Relaxed structures: amorphous In64Sn18Zn13Si5 oxide

A learned potential made each cell by melting and quenching, and DFT then relaxed it at 0 K.

A cell of the glass, with its volume free (In26O62Si2Sn7Zn5), relaxed in r2SCAN+rVV10:
102
Lattice="10.9813 0 0 0 10.9813 0 0 0 10.9813" pbc="T T T"
O 10.367 0.519 0.043
O 2.407 0.369 0.085
O 5.182 1.117 0.054
O 9.189 6.653 0.243
O 10.413 8.975 0.284
Zn 2.218 2.247 0.397
In 5.022 5.452 0.47
O 4.786 7.642 0.56
O 6.167 3.685 0.876
In 8.084 4.813 0.903
O 2.086 8.978 0.853
In 3.956 10.065 0.962
Sn 0.744 10.546 1.119
Si 5.346 2.305 1.204
Si 9.894 7.751 1.233
O 8.992 2.545 1.254
In 2.248 6.994 1.537
Sn 6.617 8.133 1.539
O 6.162 10.077 1.475
O 3.783 2.681 1.556
O 6.66 6.127 1.887
O 1.114 1.54 2.06
In 10.823 3.322 2.137
O 3.708 5.574 2.169
O 0.104 7.183 2.193
O 8.64 8.285 2.229
O 6.118 1.757 2.545
O 9.312 4.783 2.536
O 10.972 10.248 2.98
O 3.958 10.559 2.96
In 8.204 1.947 3.072
O 1.229 4.475 3.139
In 3.146 3.681 3.256
O 5.53 8.147 3.334
Zn 5.976 10.894 3.299
O 2.511 7.844 3.442
In 5.263 6.11 3.655
O 7.917 0.054 3.784
In 9.218 9.476 3.958
In 0.97 0.809 4.105
O 10.368 2.35 4.117
Zn 8.593 5.139 4.238
In 0.721 7.105 4.219
Sn 3.893 9.011 4.286
O 4.728 4.252 4.393
O 7.972 3.152 4.721
O 2.48 2.232 4.762
O 6.931 5.771 4.99
O 2.423 10.191 5.094
In 0.661 4.179 5.182
O 10.177 5.872 5.17
O 2.026 5.768 5.253
O 10.735 8.644 5.283
O 5.264 10.358 5.263
O 7.999 8.521 5.432
In 3.846 0.911 5.708
In 6.249 3.756 5.691
O 4.328 7.407 5.67
O 0.113 0.54 6.096
In 9.399 2.021 6.154
Zn 6.193 6.833 6.433
In 9.455 7.417 6.514
In 6.836 9.817 6.614
In 1.104 9.727 6.69
O 7.961 0.566 6.795
O 5.137 2.254 6.766
O 0.016 3.287 6.842
Sn 2.886 6.532 6.883
O 7.89 3.169 7.324
O 2.74 0.406 7.387
O 5.675 5.069 7.358
O 1.356 7.731 7.369
In 1.168 1.781 7.715
O 2.427 4.73 7.741
O 6.518 8.122 7.792
O 8.592 6.077 7.895
Sn 6.834 1.571 8.152
O 9.305 8.804 8.191
In 4.222 3.735 8.379
O 5.708 10.933 8.415
O 10.269 1.482 8.568
Sn 7.334 4.638 8.618
O 3.63 7.126 8.643
O 0.958 10.006 8.808
In 3.736 0.51 9.238
O 2.652 2.391 9.158
O 6.051 3.095 9.219
In 9.944 10.405 9.289
In 8.343 7.461 9.456
In 5.3 8.036 9.457
In 2.011 8.354 9.543
In 1.679 4.763 9.747
O 8.04 0.917 9.758
O 3.89 9.526 9.852
O 8.723 4.032 10.001
O 6.645 5.996 9.984
Sn 9.641 2.268 10.322
O 3.669 4.547 10.261
O 7.135 8.765 10.541
O 1.436 6.606 10.597
Zn 6.795 10.815 10.75
O 0.503 3.373 10.894

A cell of the glass, with its volume free (In24O59Si2Sn7Zn5), relaxed in r2SCAN+rVV10:
97
Lattice="10.8242 0 0 0 10.8242 0 0 0 10.8242" pbc="T T T"
Si 0.972 7.099 0.074
O 3.978 1.904 0.19
O 1.659 3.273 0.193
Zn 5.984 6.468 0.192
In 3.819 9.014 0.283
O 5.571 10.331 0.304
In 2.07 1.027 0.535
O 2.008 8.119 0.733
O 7.855 7.503 0.781
In 10.581 3.73 0.931
O 8.791 4.824 0.898
O 8.345 10.603 0.927
O 6.507 2.24 1.004
In 4.002 3.93 1.071
O 0.199 6.246 1.229
O 5.132 7.862 1.589
Sn 5.035 0.939 1.685
In 6.928 9.183 1.677
In 10.037 0.451 1.855
O 5.778 5.183 1.856
O 3.119 5.637 1.854
O 3.327 10.635 1.98
In 7.399 3.728 2.101
O 9.357 2.448 2.283
In 8.899 6.423 2.283
O 1.048 1.185 2.392
O 4.12 2.526 2.705
O 0.587 4.175 2.943
In 1.376 6.063 2.965
Sn 4.546 6.556 3.011
O 6.031 10.678 3.058
O 7.875 8.087 3.422
O 8.484 4.653 3.678
O 9.194 10.71 3.749
In 2.276 0.395 3.845
O 10.339 6.919 3.828
O 6.533 2.714 3.929
Zn 9.729 8.856 4.043
Sn 10.087 3.287 4.1
O 2.751 7.156 4.079
In 7.415 0.787 4.269
O 4.263 5.028 4.384
O 0.603 9.868 4.488
Sn 4.661 3.1 4.587
O 5.268 7.683 4.615
O 0.681 2.142 5.045
O 3.27 1.846 5.226
O 8.778 2.107 5.217
Zn 1.678 8.459 5.207
O 3.043 9.901 5.347
Sn 7.109 7.914 5.372
Zn 4.881 9.73 5.505
In 7.522 3.934 5.619
O 6.83 10.058 5.642
In 10.327 0.483 5.66
O 7.768 6.083 5.831
Sn 9.83 6.363 5.829
O 9.996 4.373 5.883
In 3.304 6.065 5.947
O 1.035 6.761 6.046
O 9.126 8.34 5.965
O 5.552 3.486 6.333
Sn 1.963 2.556 6.654
O 2.368 4.524 6.961
O 1.213 0.73 7.204
O 6.047 8.19 7.231
O 3.288 7.877 7.45
O 9.293 0.346 7.482
O 4.805 5.949 7.477
O 0.787 9.024 7.54
O 4.714 10.527 7.503
In 2.641 10.025 7.613
O 7.721 3.656 7.691
Zn 9.757 9.254 7.772
In 6.862 10.178 7.824
O 9.855 6.154 7.975
In 1.041 7.087 8.12
Si 4.81 7.475 8.058
O 3.24 2.348 8.242
O 0.592 3.104 8.225
In 9.589 4.058 8.22
In 5.912 4.411 8.364
O 8.226 9.017 8.848
O 6.613 1.148 8.869
In 10.694 1.17 8.874
In 4.55 1.031 9.168
In 2.478 4.095 9.187
O 6.997 5.842 9.486
In 8.592 7.143 9.645
O 4.836 7.749 9.647
O 2.946 10.473 9.737
O 1.703 6.049 9.779
O 4.448 4.462 9.905
O 9.421 2.62 9.971
O 10.636 7.766 9.965
In 7.815 1.333 10.493
O 0.207 0.386 10.716

A cell of the glass, with its volume free (In24O59Si2Sn7Zn5), relaxed in r2SCAN+rVV10:
97
Lattice="10.8356 0 0 0 10.8356 0 0 0 10.8356" pbc="T T T"
In 8.22 4.394 0.182
Zn 3.327 5.154 0.153
O 4.122 10.107 0.408
Sn 5.478 2.388 0.533
O 4.158 6.958 0.482
O 9.142 9.257 0.521
O 10.065 6.423 0.685
In 8.079 7.524 0.883
Zn 10.262 2.165 1.063
Zn 8.208 10.83 1.136
O 1.79 8.152 1.394
O 4.682 4.145 1.47
O 7.209 5.587 1.531
In 0.165 9.664 1.455
O 1.223 2.291 1.779
O 4.181 1.631 1.89
O 9.514 3.812 1.862
O 6.875 2.761 1.984
O 2.315 5.291 1.965
O 10.112 0.561 2.349
In 0.636 6.599 2.25
In 2.888 3.314 2.387
O 6.763 10.596 2.44
In 3.71 6.954 2.539
Sn 3.943 10.615 2.517
Sn 6.256 4.567 2.919
O 7.697 7.744 2.953
O 4.517 8.803 3.014
O 2 10.531 3.085
O 10.601 8.431 3.158
Si 9.588 4.118 3.47
Sn 0.721 1.436 3.571
In 6.62 1.411 3.619
O 10.382 5.555 3.797
O 5.159 5.992 3.825
O 2.101 7.104 3.904
In 6.431 9.088 3.864
O 8.043 4.331 4.075
O 4.814 0.471 4.318
O 2.428 2.52 4.282
O 10.414 2.979 4.259
O 5.701 3.205 4.538
In 9.126 7.592 4.465
In 1.327 9.016 4.528
O 8.049 1.644 5.078
O 0.325 0.258 5.163
O 8.19 9.546 5.153
In 1.308 5.85 5.35
In 4.043 2.097 5.591
O 0.046 7.56 5.697
O 5.403 8.705 5.776
Sn 7.395 3.352 5.917
In 5.295 6.488 5.928
O 7.768 6.981 5.929
In 9.213 0.254 6.191
O 3.25 6.223 6.317
O 2.16 9.134 6.47
Zn 1.445 0.283 6.811
O 8.89 4.288 6.836
O 6.275 4.824 6.84
O 3.339 0.697 7.024
In 7.205 8.824 6.956
O 0.871 4.863 7.089
O 6.346 2.146 7.247
In 4.083 9.556 7.241
O 3.579 3.387 7.257
In 0.45 8.185 7.618
O 10.703 10.125 7.571
O 9.249 1.68 7.799
In 10.491 3.329 7.8
In 8.044 5.961 7.8
O 6.176 7.264 7.881
In 2.725 5.245 8.05
O 8.1 10.276 7.974
O 1.035 1.768 8.325
In 5.371 3.626 8.398
O 9.772 6.951 8.477
Zn 2.906 1.959 8.596
O 5.399 10.471 8.723
In 7.411 1.198 8.857
O 3.965 8.297 8.934
O 1.51 7.241 9.13
In 10.486 0.382 9.302
O 4.496 5.329 9.265
O 9.782 4.254 9.616
Sn 5.462 7.064 9.738
Sn 0.093 5.911 9.791
O 4.197 2.503 9.862
O 1.75 4.712 9.884
O 7.396 6.184 9.917
O 6.848 3.142 9.965
Si 5.493 10.099 10.309
In 2.595 8.65 10.424
O 1.062 10.164 10.424
O 9.116 1.271 10.601
O 6.344 8.715 10.621
O 6.419 0.577 10.788

A cell of the glass, with its volume free (In26O62Si2Sn7Zn5), relaxed in r2SCAN+rVV10:
102
Lattice="10.9292 0 0 0 10.9292 0 0 0 10.9292" pbc="T T T"
O 5.031 1.602 0.02
O 0.947 4.448 0.027
O 6.454 7.015 0.038
In 6.942 0.527 0.145
O 1.878 1.729 0.053
O 4.758 4.214 0.448
O 7.976 9.52 0.439
O 5.32 9.895 0.437
In 1.949 8.334 0.458
Sn 10.21 5.59 0.623
O 9.005 7.154 0.942
In 9.041 2.588 1.045
In 4.695 6.168 1.034
O 0.111 9.518 1.025
O 9.568 0.62 1.06
O 8.468 4.49 1.28
In 1.667 3.383 1.598
O 2.827 10.059 1.641
O 7.162 1.771 1.934
In 5.188 2.728 1.892
O 2.668 6.933 1.913
In 7.411 8.027 1.935
O 10.769 2.777 2.396
O 5.331 7.541 2.479
O 10.526 5.549 2.649
In 4.664 9.518 2.555
O 3.193 2.591 2.651
Sn 10.131 10.488 2.661
O 4.944 0.743 2.912
Zn 7.509 4.763 2.898
O 5.395 4.647 2.977
O 1.955 4.813 3.301
O 6.757 9.698 3.271
Si 2.22 6.46 3.394
O 9.274 8.841 3.363
In 2.801 0.709 3.578
O 7.649 6.618 3.558
O 0.837 10.814 3.741
Sn 6.82 0.758 3.803
O 8.875 0.626 3.991
Sn 10.464 3.913 4.034
In 9.859 6.942 4.095
O 1.116 7.465 4.114
O 8.472 3.86 4.347
In 5.592 6.459 4.342
In 3.676 3.978 4.386
O 3.536 9.814 4.418
O 3.427 6.474 4.512
O 6.096 2.352 4.79
Zn 1.598 9.284 4.897
In 7.689 8.966 5.117
O 0.15 2.421 5.212
O 3.144 2.024 5.292
O 10.764 5.384 5.359
O 5.379 4.82 5.685
O 5.958 7.963 5.664
In 9.998 0.79 5.838
O 6.254 10.827 5.765
O 8.994 7.525 5.904
In 7.202 3.634 6.041
O 2.451 4.459 6.137
In 4.816 1.375 6.344
In 1.765 6.536 6.393
In 4.485 9.15 6.365
O 0.387 10.148 6.382
Zn 1.519 2.757 6.504
O 8.688 10.175 6.549
O 2.471 8.571 6.603
O 8.555 2.017 7.099
Zn 9.948 5.573 7.155
In 4.15 4.533 7.376
In 9.927 8.696 7.417
Zn 7.435 0.379 7.468
O 3.935 10.844 7.493
O 5.63 2.885 7.59
O 8.148 4.753 7.583
O 0.19 7.013 7.641
In 1.921 10.374 7.796
O 3.231 6.339 7.915
O 1.313 1.487 8.047
O 0.019 3.854 7.969
O 5.061 8.231 8.399
Sn 9.086 3.213 8.722
O 5.43 5.611 8.918
O 3.245 3.45 8.951
Si 4.308 6.907 8.958
O 8.389 7.915 9.018
O 6.755 10.816 9.108
O 10.302 9.883 9.22
Sn 1.314 3.075 9.386
In 7.524 6.005 9.412
In 5.365 3.197 9.669
O 9.299 5.026 9.812
In 6.461 8.881 9.814
O 2.094 9.994 9.877
O 7.539 2.645 10.012
O 10.305 2.261 10.064
O 3.64 7.2 10.413
In 0.272 0.329 10.544
Sn 9.675 8.551 10.607
O 0.328 7.187 10.665
In 3.569 0.166 10.878

A cell of the glass, with its volume free (In24O59Si2Sn7Zn5), relaxed in r2SCAN+rVV10:
97
Lattice="10.7873 0 0 0 10.7873 0 0 0 10.7873" pbc="T T T"
In 5.53 0.344 0.155
In 6.436 6.014 0.443
O 0.03 6.849 0.383
Zn 3.013 7.41 0.487
O 2.5 5.282 0.717
In 10.663 1.878 0.755
O 8.095 7.195 0.891
Zn 0.174 8.699 0.893
In 2.279 10.579 0.857
O 6.77 9.559 1.06
Zn 7.315 2.961 1.322
In 0.546 5.136 1.343
O 4.839 7.192 1.267
O 8.799 1.801 1.605
O 4.203 10.292 1.6
O 2.006 8.459 1.77
O 6.155 1.435 2.004
In 4.062 4.491 1.961
O 9.62 9.377 2.092
O 6.309 4.674 2.247
O 0.88 0.619 2.271
In 7.893 0.091 2.363
O 0.17 3.439 2.512
Sn 5.192 8.658 2.519
In 9.009 7.394 2.742
O 3.677 2.626 2.766
O 0.092 6.261 3.202
O 6.73 7.134 3.433
Sn 4.913 1.072 3.493
O 3.221 5.637 3.46
In 1.786 2.106 3.591
O 8.472 5.257 3.622
Si 6.849 5.463 3.588
In 1.978 7.477 3.661
O 6.154 9.994 3.665
In 10.53 10.346 3.847
O 4.026 8.086 4.037
O 3.178 0.398 4.087
O 8.733 0.505 4.185
Sn 10.238 4.346 4.247
O 8.938 8.505 4.544
O 1.256 3.718 4.828
O 5.936 5.023 4.821
O 0.924 8.919 4.844
O 5.995 2.048 4.87
O 0.724 0.982 5.101
Sn 4.236 6.222 5.127
In 6.949 8.416 5.38
O 9.115 3.157 5.613
In 7.742 1.175 5.818
O 2.338 6.793 5.832
In 10.189 7.642 5.944
In 2.344 10.59 5.898
O 10.406 5.543 5.97
O 3.734 4.662 6.315
O 5.345 7.358 6.345
In 5.032 3.107 6.424
O 6.6 10.179 6.401
In 1.634 4.708 6.613
O 8.131 6.944 6.615
Zn 10.728 1.875 6.7
O 3.818 1.317 6.782
In 8.533 4.766 6.903
O 3.662 9.446 7.061
O 9.333 0.48 7.305
O 6.427 1.751 7.609
O 6.484 4.58 7.565
O 0.482 8.347 7.641
O 1.328 0.287 7.733
O 1.104 3.026 7.717
Zn 6.417 6.578 7.703
In 2.675 7.769 7.702
Sn 5.143 10.75 7.669
O 1.565 5.86 8.404
O 8.774 3.11 8.583
O 3.97 3.36 8.649
In 2.535 1.778 8.686
Sn 10.695 10.143 8.722
O 9.249 5.535 8.811
In 8.11 1.115 8.957
In 10.685 6.937 9.159
O 6.721 10.183 9.228
In 6.007 3.455 9.259
O 9.356 8.676 9.339
O 4.132 0.381 9.407
In 3.224 5.095 9.514
O 3.602 7.181 9.453
O 6.531 7.174 9.477
Si 9.105 4.2 9.739
O 9.798 0.564 10.062
Sn 7.612 8.622 10.241
O 1.185 9.445 10.18
O 6.743 1.931 10.372
O 10.403 3.876 10.645
O 1.838 1.636 10.703
O 7.759 4.37 10.667
O 4.968 4.591 10.758

A cell of the glass, with its volume free (In26O62Si2Sn7Zn5), relaxed in r2SCAN+rVV10:
102
Lattice="10.8984 0 0 0 10.8984 0 0 0 10.8984" pbc="T T T"
O 3.665 4.746 0.009
O 8.656 7.482 0.195
O 2.447 7.862 0.36
Sn 7.553 3.439 0.601
In 3.292 2.641 0.7
O 9.326 4.339 0.673
In 6.233 0.09 0.846
O 0.751 6.011 0.924
Zn 9.38 10.539 1.051
O 2.219 0.72 1.34
In 5.282 5.681 1.25
O 7.637 1.65 1.441
O 1.037 3.235 1.43
O 4.537 9.704 1.362
O 10.433 8.937 1.663
O 4.861 1.402 1.947
O 7.678 10.061 2.127
O 6.458 4.088 2.206
In 2.215 6.892 2.194
In 10.626 4.69 2.289
In 8.476 8.081 2.296
Zn 0.865 1.595 2.514
O 10.207 0.52 2.668
O 3.497 3.563 2.741
O 4.145 6.547 2.715
O 6.935 6.752 2.734
Sn 3.576 10.863 2.742
In 8.346 1.145 3.39
O 9.248 3.38 3.471
O 1.535 5.233 3.568
O 9.776 6.125 3.577
In 5.277 2.776 3.711
In 0.075 9.667 3.68
In 7.817 5.039 3.784
O 1.33 7.901 3.853
O 1.87 10.701 3.936
Si 2.45 3.894 3.956
In 5.457 7.593 4.003
O 4.246 9.388 4.006
O 1.355 2.655 4.111
O 9.207 8.757 4.256
O 4.021 1.152 4.469
O 6.682 1.361 4.631
O 6.261 4.189 4.902
Sn 0.408 6.414 4.997
O 9.269 1.109 5.347
In 10.364 2.949 5.288
O 3.246 4.059 5.325
O 6.571 8.929 5.315
In 5.422 10.69 5.437
Zn 2.339 1.218 5.494
O 7.418 6.393 5.504
In 2.683 8.826 5.457
O 4.197 7.142 5.593
O 0.377 4.684 6.031
Sn 8.303 8.141 5.965
O 0.827 9.706 6.21
O 8.675 3.78 6.392
O 1.756 7.071 6.433
Zn 3.317 5.579 6.488
O 9.987 7.042 6.456
O 0.747 1.773 6.622
In 7.635 1.901 6.65
Zn 10.34 0.13 6.703
Sn 6.88 4.865 6.769
O 4.087 9.762 6.852
O 6.343 0.356 7.338
O 3.331 1.723 7.262
O 9.137 9.398 7.297
In 4.97 7.843 7.395
O 6.23 3.16 7.617
In 10.019 5.218 7.699
O 5.268 5.681 7.703
In 0.394 8.334 7.737
Sn 1.838 2.853 7.948
O 6.944 8.001 8.027
O 9.122 0.997 8.068
O 2.856 4.577 8.247
O 8.111 5.56 8.31
In 7.471 9.929 8.523
In 4.487 0.577 8.555
O 0.104 3.693 8.638
O 3.539 7.606 8.887
O 0.387 6.6 9.037
In 4.92 4.005 9.068
O 0.221 9.381 9.595
O 3.111 10.31 9.628
Si 8.98 1.201 9.654
O 8.237 2.607 9.808
In 2.366 6.087 9.798
In 7.248 6.712 9.778
O 5.707 10.079 9.818
O 1.872 2.14 9.861
O 4.763 2.153 10.069
O 8.216 10.785 10.285
In 1.358 0.076 10.351
O 6.44 4.784 10.494
Sn 4.126 8.771 10.499
O 10.347 1.161 10.584
In 10.88 3.251 10.587
O 5.561 7.353 10.866
In 10.74 7.687 10.858
